Li2Mg2InGaO6 (C2)

Li2Mg2InGaO6 was derived from LiMgInO3 (Imm2; itself a constructed crystal) by replacing 50% of the In by Ga in an ordered pattern.

Our DFT code relaxed the cell in HSE06, with our DFT code's soft PAW datasets, plane waves to 420 eV, Gaussian smearing of 0.02 eV. That geometry also served for RPA@r2SCAN (VASP). A copy was also relaxed with r2SCAN (our DFT code).

Computing times, on virtual CPUs of a shared AMD EPYC server
Method | k-points | One run
HSE06 (our DFT code) | 6×5×6 | 2.6 min on 2 CPUs
r2SCAN (our DFT code) | 6×5×6 | 86 s on 1 CPU
r2SCAN+D3(BJ) (VASP) | 6×5×6 | not given
DD-RSH-CAM (VASP) | 3×3×3 | not given
RPA@r2SCAN (VASP) | n/a | not given
HSE06+BSE (VASP) | 6×5×6 | not given
One run is the wall time to compute the 12-atom cell from scratch, at fixed geometry with those k-points, plus any analysis of its bands, orbitals and charges, which differs between methods. One run of DD-RSH-CAM (VASP) leaves out the run for its permittivity. The time of a method with +BSE in its name includes its semilocal bands and screening, but not the run whose gap it borrows. The RPA's time for a cell covers about twenty starts of its program, on the primitive cell and several k-meshes, which count as one run.

The RPA's numerical error is about 5 meV per atom in a crystal with a clear gap and 15 in one without, or at times three times that, so it doesn't resolve smaller differences.

{"space_group": "C2 (No. 5)", "abc_angstrom": [5.146, 9.068, 5.132], "angles": [90, 107.93, 90], "sites": [["Li", "2a", 0, 0.0047, 0], ["Li", "2b", 0, 0.5176, 0.5], ["O", "4c", 0.2357, 0.5127, 0.2419], ["O", "4c", 0.2363, 0.831, 0.2399], ["O", "4c", 0.2607, 0.187, 0.2386], ["Mg", "2b", 0, 0.8451, 0.5], ["Mg", "2a", 0, 0.3487, 0], ["Ga", "2a", 0, 0.6749, 0], ["In", "2b", 0, 0.1722, 0.5]]}

At 0 K, HSE06 finds no imaginary vibration at the zone centre. Its HSE06 energy of mixing from LiMgInO3 and LiMgGaO3 in the Imm2 structure is +10 meV/atom. In RPA@r2SCAN (VASP), at the HSE06 geometry, this crystal's energy of mixing from LiMgInO3 and LiMgGaO3 in the Imm2 structure is 9.7 meV/atom.

Method | Band gap (eV) | Formation energy (eV/atom) | Volume per atom (Å³) | Harmonic-mean electron mass (m_e)
HSE06 | 4.69 | −2.180 | 9.50 | n/a
r2SCAN | 3.72 | −2.341 | 9.52 | 0.341
RPA@r2SCAN | n/a | −2.399 | n/a | n/a

In HSE06 the gap is indirect. The hybrid DD-RSH-CAM in the program VASP disagrees on the band gap, giving 6.34 eV. Excitons were added by the Bethe-Salpeter equation (HSE06+BSE, in VASP), on PBEsol bands moved rigidly to the gap of HSE06. The equation's k-mesh and limited bands can put its refractive index 5% off, or 10% near the absorption edge. HSE06's gap is often 1 to 3 eV too narrow in a wide-gap crystal, and about 1 eV in a thin film, which puts the excitons too low by as much, and an index up to 15% too high. In HSE06+BSE, the mean refractive index at 589 nm is 2.00.